Relaxed structures: P6/mmm LaGa2(0001) on P-421c Pd4S(001)

5 cells of LaGa2(0001) on 3 of Pd4S(001), with [1-100] along [110]; the film is strained by +1.7% and −2.1% in the plane and +0.4% along its normal. The learned potential PET-MAD placed the film on the substrate, for up to three pairs of terminations. DFT then relaxed up to 6 Å on each side of the interface, with the rest of the substrate held and the rest of the film rigid, and the same atoms of each slab alone.

The interface (30 Ga, 15 La, 60 Pd and 15 S atoms), relaxed in r2SCAN+rVV10:
120
Lattice="5.1356 5.1356 0 -10.2712 5.1356 0 0 0 40.32" pbc="T T F"
S -2.555 2.565 7.429
S -7.69 7.701 7.429
S -2.555 7.701 7.429
Pd -3.708 4.378 8.245
Pd 1.427 4.378 8.245
Pd -3.708 9.513 8.245
Pd -1.41 0.751 8.255
Pd -6.546 5.886 8.255
Pd -1.41 5.886 8.255
Pd 1.153 1.764 9.087
Pd -6.269 3.361 9.093
Pd -1.133 3.361 9.093
Pd -3.983 6.899 9.087
Pd 1.153 6.899 9.087
Pd -6.269 8.497 9.093
S 0.001 0.001 10.13
S -5.134 5.137 10.13
S 0.001 5.137 10.13
Pd -1.837 1.227 10.963
Pd -3.3 3.902 10.957
Pd 1.836 3.902 10.957
Pd -6.972 6.362 10.963
Pd -1.837 6.362 10.963
Pd -3.3 9.037 10.957
Pd 0.748 1.368 11.977
Pd -5.885 3.766 11.98
Pd -0.749 3.766 11.98
Pd -4.388 6.503 11.977
Pd 0.748 6.503 11.977
Pd -5.885 8.902 11.98
S -2.568 2.568 12.848
S 2.568 2.568 12.848
S -2.568 7.703 12.848
Pd -1.376 0.757 13.73
Pd -3.76 4.378 13.73
Pd 1.376 4.378 13.73
Pd -6.511 5.893 13.73
Pd -1.376 5.893 13.73
Pd -3.76 9.514 13.73
Pd 1.192 1.81 14.766
Pd -6.328 3.325 14.766
Pd -1.192 3.325 14.766
Pd -3.944 6.946 14.766
Pd 1.192 6.946 14.766
Pd -6.328 8.461 14.766
S -0.094 0.064 15.606
S -5.04 5.07 15.606
S -0.001 5.136 15.637
Pd -6.886 6.27 16.436
Pd -3.388 9.132 16.443
Pd 1.791 3.932 16.463
Pd -1.792 6.338 16.467
Pd -1.841 1.213 16.645
Pd -3.297 3.921 16.644
Pd 0.71 1.365 17.572
Pd -5.848 3.763 17.564
Pd -4.382 6.453 17.601
Pd -5.892 8.962 17.61
Pd -0.718 3.768 17.669
Pd 0.716 6.499 17.674
S -7.63 7.576 18.186
S -2.64 7.824 18.198
S -2.568 2.565 18.575
Pd 1.781 4.368 19.213
Pd -1.787 5.887 19.223
Pd -6.466 5.862 19.345
Pd -3.801 9.539 19.36
Pd -1.189 0.846 19.694
Pd -3.955 4.296 19.687
Pd 1.345 1.784 20.329
Pd -6.46 3.341 20.324
Pd -0.639 3.801 20.397
Pd 0.625 6.423 20.4
Pd -3.994 6.994 20.401
Pd -6.296 8.411 20.4
La -2.626 2.6 21.829
La 1.611 3.72 22.231
La -5.77 5.677 22.162
La -1.651 6.564 22.225
La -4.571 9.763 22.169
Ga -5.005 3.253 24.423
Ga -0.173 1.918 24.546
Ga -0.896 4.271 24.465
Ga 3.243 5.349 24.459
Ga -8.077 6.351 24.493
Ga -3.979 7.36 24.493
Ga -7.375 3.954 24.593
Ga -3.287 4.963 24.56
Ga 0.848 6.029 24.557
Ga -6.342 8.085 24.609
La -2.583 2.589 26.709
La 1.524 3.629 26.709
La -5.665 5.67 26.714
La -1.552 6.692 26.702
La -4.633 9.785 26.718
Ga -0.18 1.911 28.952
Ga -4.989 3.268 28.954
Ga -7.37 3.965 28.952
Ga -0.88 4.295 28.954
Ga -3.262 4.992 28.952
Ga 3.228 5.323 28.954
Ga 0.847 6.019 28.952
Ga -8.07 6.35 28.954
Ga -3.961 7.377 28.954
Ga -6.343 8.073 28.952
La -2.578 2.59 31.128
La 1.53 3.617 31.128
La -5.659 5.671 31.128
La -1.551 6.699 31.128
La -4.632 9.78 31.128
Ga -0.179 1.903 33.041
Ga -4.985 3.259 33.044
Ga -7.369 3.958 33.041
Ga -0.877 4.286 33.044
Ga -3.26 4.985 33.041
Ga 3.232 5.313 33.044
Ga 0.848 6.012 33.041
Ga -8.066 6.34 33.044
Ga -3.958 7.367 33.044
Ga -6.341 8.066 33.041

The strained slab of P6/mmm LaGa2(0001) alone (30 Ga and 15 La atoms), relaxed in r2SCAN+rVV10:
45
Lattice="5.1356 5.1356 0 -10.2712 5.1356 0 0 0 24" pbc="T T F"
La -2.572 2.607 6.629
La 1.536 3.636 6.63
La -5.651 5.688 6.629
La -1.543 6.714 6.629
La -4.627 9.796 6.629
Ga -0.173 1.923 8.561
Ga -7.364 3.978 8.56
Ga -3.255 5.005 8.562
Ga 0.853 6.032 8.563
Ga -6.337 8.085 8.561
Ga -4.981 3.272 8.77
Ga -0.872 4.299 8.771
Ga 3.236 5.326 8.77
Ga -8.063 6.353 8.771
Ga -3.954 7.381 8.77
La -2.581 2.594 10.957
La 1.528 3.621 10.957
La -5.662 5.676 10.957
La -1.553 6.702 10.957
La -4.635 9.784 10.957
Ga -0.179 1.916 13.167
Ga -4.987 3.274 13.169
Ga -7.369 3.971 13.167
Ga -0.878 4.301 13.169
Ga -3.26 4.998 13.167
Ga 3.23 5.328 13.169
Ga 0.848 6.025 13.167
Ga -8.068 6.356 13.169
Ga -3.96 7.383 13.169
Ga -6.342 8.079 13.167
La -2.576 2.596 15.342
La 1.532 3.623 15.342
La -5.658 5.677 15.342
La -1.549 6.704 15.342
La -4.631 9.786 15.342
Ga -0.177 1.909 17.255
Ga -4.984 3.264 17.259
Ga -7.367 3.964 17.255
Ga -0.875 4.292 17.259
Ga -3.258 4.991 17.255
Ga 3.233 5.319 17.259
Ga 0.85 6.018 17.255
Ga -8.065 6.346 17.259
Ga -3.956 7.373 17.259
Ga -6.34 8.072 17.255

The interface (30 Ga, 15 La, 60 Pd and 15 S atoms), relaxed in r2SCAN+rVV10:
120
Lattice="5.1356 5.1356 0 -10.2712 5.1356 0 0 0 38.4" pbc="T T F"
S -2.555 2.565 6.53
S -7.69 7.701 6.53
S -2.555 7.701 6.53
Pd -3.708 4.378 7.346
Pd 1.427 4.378 7.346
Pd -3.708 9.513 7.346
Pd -1.41 0.751 7.356
Pd -6.546 5.886 7.356
Pd -1.41 5.886 7.356
Pd 1.153 1.764 8.188
Pd -6.269 3.361 8.194
Pd -1.133 3.361 8.194
Pd -3.983 6.899 8.188
Pd 1.153 6.899 8.188
Pd -6.269 8.497 8.194
S 0.001 0.001 9.231
S -5.134 5.137 9.231
S 0.001 5.137 9.231
Pd -1.837 1.227 10.064
Pd -3.3 3.902 10.058
Pd 1.836 3.902 10.058
Pd -6.972 6.362 10.064
Pd -1.837 6.362 10.064
Pd -3.3 9.037 10.058
Pd 0.748 1.368 11.078
Pd -5.885 3.766 11.081
Pd -0.749 3.766 11.081
Pd -4.388 6.503 11.078
Pd 0.748 6.503 11.078
Pd -5.885 8.902 11.081
S -2.568 2.568 11.949
S 2.568 2.568 11.949
S -2.568 7.703 11.949
Pd -1.376 0.757 12.831
Pd -3.76 4.378 12.831
Pd 1.376 4.378 12.831
Pd -6.511 5.893 12.831
Pd -1.376 5.893 12.831
Pd -3.76 9.514 12.831
Pd 1.192 1.81 13.867
Pd -6.328 3.325 13.867
Pd -1.192 3.325 13.867
Pd -3.944 6.946 13.867
Pd 1.192 6.946 13.867
Pd -6.328 8.461 13.867
S 0.018 5.129 14.698
S -5.16 5.16 14.716
S -5.142 10.262 14.767
Pd -1.829 1.224 15.581
Pd -3.376 3.929 15.634
Pd 1.849 3.976 15.625
Pd -1.776 6.324 15.611
Pd -3.314 9.037 15.585
Pd -6.987 6.311 15.667
Pd -0.746 3.861 16.608
Pd -4.369 6.39 16.622
Pd 0.687 1.418 16.667
Pd -5.814 8.797 16.745
Pd 0.711 6.508 16.75
Pd -5.867 3.92 16.918
S -2.464 7.678 17.34
S -2.614 2.596 17.399
S 2.499 2.622 17.435
Pd -8.686 4.508 18.301
Pd 3.675 5.757 18.273
Pd 1.284 4.338 18.487
Pd -6.403 6.304 18.604
Pd -3.766 4.312 18.697
Pd -1.162 6.013 18.743
Pd -1.255 3.224 19.24
Pd -3.686 7.014 19.195
Pd 1.073 1.806 19.549
Pd -6.495 3.915 19.903
Pd 1.55 6.642 19.935
Pd -5.735 8.702 19.855
Ga -1.023 0.785 20.709
Ga -0.077 4.666 20.822
Ga -8.871 4.835 20.824
Ga 2.289 4.052 20.869
Ga -4.946 5.893 20.934
Ga -4.161 3.615 21.106
Ga -7.205 6.761 21.072
Ga -0.807 6.965 21.104
Ga -3.158 7.678 21.491
Ga -1.832 2.934 21.616
La 0.691 2.245 23.155
La -6.572 4.336 23.248
La 1.574 6.269 23.246
La -5.611 8.445 23.189
La -2.5 5.333 23.305
Ga -1.812 2.922 25.488
Ga -4.193 3.619 25.486
Ga 2.297 3.949 25.488
Ga -0.085 4.646 25.486
Ga -9.001 4.976 25.488
Ga 4.024 5.673 25.486
Ga -4.893 6.003 25.488
Ga -7.275 6.7 25.486
Ga -0.785 7.03 25.488
Ga -3.166 7.727 25.486
La 0.6 2.245 27.642
La -6.59 4.299 27.642
La -2.481 5.326 27.642
La 1.627 6.353 27.642
La -5.562 8.408 27.642
Ga -1.808 2.919 29.971
Ga -4.19 3.616 29.973
Ga 2.3 3.946 29.971
Ga -0.082 4.643 29.973
Ga -8.998 4.973 29.971
Ga 4.027 5.67 29.973
Ga -4.89 6 29.971
Ga -7.272 6.697 29.973
Ga -0.781 7.027 29.971
Ga -3.163 7.725 29.973
La 0.594 2.246 31.904
La -6.596 4.3 31.904
La -2.487 5.327 31.904
La 1.621 6.354 31.904
La -5.568 8.408 31.904

The strained slab of P6/mmm LaGa2(0001) alone (30 Ga and 15 La atoms), relaxed in r2SCAN+rVV10:
45
Lattice="5.1356 5.1356 0 -10.2712 5.1356 0 0 0 24" pbc="T T F"
Ga -1.109 0.556 6.614
Ga -1.811 2.937 6.614
Ga -4.19 3.637 6.614
Ga 2.298 3.964 6.614
Ga -0.082 4.665 6.614
Ga -9.001 4.991 6.614
Ga -4.892 6.018 6.614
Ga -7.272 6.719 6.614
Ga -0.784 7.045 6.614
Ga -3.163 7.746 6.614
La 0.594 2.26 8.534
La -6.596 4.314 8.534
La -2.487 5.341 8.534
La 1.621 6.369 8.534
La -5.568 8.423 8.534
Ga -1.811 2.939 10.854
Ga -4.193 3.635 10.852
Ga 2.297 3.966 10.854
Ga -0.084 4.662 10.852
Ga -9.001 4.993 10.854
Ga 4.024 5.689 10.852
Ga -4.893 6.02 10.854
Ga -7.274 6.716 10.852
Ga -0.784 7.047 10.854
Ga -3.166 7.744 10.852
La 0.601 2.261 13.009
La -6.589 4.316 13.009
La -2.481 5.343 13.009
La 1.628 6.37 13.009
La -5.562 8.424 13.009
Ga -1.808 2.935 15.337
Ga -4.19 3.633 15.339
Ga 2.301 3.962 15.337
Ga -0.081 4.66 15.339
Ga -8.998 4.989 15.337
Ga 4.027 5.687 15.339
Ga -4.889 6.017 15.337
Ga -7.271 6.714 15.339
Ga -0.781 7.044 15.337
Ga -3.163 7.741 15.339
La 0.595 2.262 17.271
La -6.595 4.316 17.271
La -2.487 5.343 17.271
La 1.622 6.371 17.271
La -5.568 8.425 17.271

The interface (30 Ga, 15 La, 60 Pd and 15 S atoms), relaxed in r2SCAN+rVV10:
120
Lattice="5.1356 5.1356 0 -10.2712 5.1356 0 0 0 38.4" pbc="T T F"
Pd 1.194 1.847 6.566
Pd -6.303 3.285 6.577
Pd -1.167 3.285 6.577
Pd -3.941 6.983 6.566
Pd 1.194 6.983 6.566
Pd -6.303 8.421 6.577
S -10.257 5.135 7.185
S -5.121 5.135 7.185
S 0.015 5.135 7.185
Pd -1.754 1.124 8.104
Pd -3.365 3.993 8.116
Pd 1.77 3.993 8.116
Pd -6.89 6.26 8.104
Pd -1.755 6.26 8.104
Pd -3.365 9.129 8.116
Pd 0.793 1.371 9.21
Pd -5.913 3.753 9.22
Pd -0.778 3.753 9.22
Pd -4.342 6.507 9.21
Pd 0.793 6.507 9.21
Pd -5.913 8.888 9.22
S -2.567 2.567 10.084
S -7.702 7.703 10.084
S -2.567 7.703 10.084
Pd -1.373 0.766 10.95
Pd -3.752 4.374 10.953
Pd 1.383 4.374 10.953
Pd -6.508 5.902 10.95
Pd -1.373 5.902 10.95
Pd -3.752 9.509 10.953
Pd 1.192 1.81 11.984
Pd -6.328 3.325 11.984
Pd -1.192 3.325 11.984
Pd -3.944 6.946 11.984
Pd 1.192 6.946 11.984
Pd -6.328 8.461 11.984
S 0 0 12.866
S -5.136 5.136 12.866
S 0 5.136 12.866
Pd -1.81 1.192 13.748
Pd -3.325 3.944 13.748
Pd 1.811 3.944 13.748
Pd -6.946 6.328 13.748
Pd -1.811 6.328 13.748
Pd -3.325 9.079 13.748
Pd -5.921 8.881 14.713
Pd 0.765 1.371 14.788
Pd -5.954 3.694 14.786
Pd -0.739 3.733 14.772
Pd -4.351 6.504 14.801
Pd 0.776 6.505 14.834
S -2.51 2.574 15.756
S -7.723 7.624 15.77
S -2.547 7.685 15.824
Pd -1.508 5.781 16.427
Pd -1.321 0.778 16.497
Pd -3.967 4.146 16.532
Pd 1.424 4.329 16.544
Pd -6.469 5.804 16.52
Pd -3.824 9.444 16.479
Pd -6.237 8.508 17.365
Pd -1.052 3.377 17.635
Pd -3.971 6.68 17.558
Pd 1.275 1.585 17.656
Pd 0.812 6.795 17.698
Pd -6.619 3.408 17.823
S 0.203 4.939 18.979
Pd -2.096 1.162 19.094
Pd -3.221 3.799 19.131
Pd -1.818 6.176 19.125
Pd 2.092 3.559 19.209
Pd -6.214 6.623 19.211
Pd -4.213 8.745 19.165
S 0.172 0.704 19.556
S -5.472 4.364 19.649
La -0.669 3.068 20.976
La 0.489 7.111 21.004
La -7.787 5.155 21.119
La -3.719 6.21 21.055
La 3.674 4.048 21.2
Ga -2.284 1.35 23.379
Ga 1.821 2.384 23.392
Ga -2.983 3.73 23.387
Ga 1.12 4.751 23.436
Ga -1.249 5.454 23.392
Ga -1.939 7.83 23.396
Ga 0.103 0.666 23.549
Ga -5.355 4.422 23.518
Ga -6.066 6.802 23.479
Ga -4.306 8.541 23.471
La -0.591 3.055 25.622
La 3.521 4.075 25.633
La -7.759 5.102 25.637
La -3.64 6.135 25.621
La 0.46 7.158 25.616
Ga 0.101 0.646 27.866
Ga -2.281 1.343 27.865
Ga 1.827 2.37 27.865
Ga -2.981 3.728 27.866
Ga -5.363 4.424 27.865
Ga 1.128 4.755 27.866
Ga -1.254 5.451 27.865
Ga -6.062 6.809 27.866
Ga -1.954 7.836 27.866
Ga -4.335 8.533 27.865
La -0.57 3.049 30.04
La 3.538 4.076 30.04
La -7.76 5.104 30.04
La -3.652 6.131 30.04
La 0.457 7.158 30.04
Ga 0.104 0.636 31.956
Ga -2.279 1.336 31.953
Ga 1.829 2.363 31.953
Ga -2.977 3.718 31.956
Ga -5.361 4.417 31.953
Ga 1.131 4.745 31.956
Ga -1.252 5.444 31.953
Ga -6.059 6.799 31.956
Ga -1.95 7.826 31.956
Ga -4.334 8.525 31.953
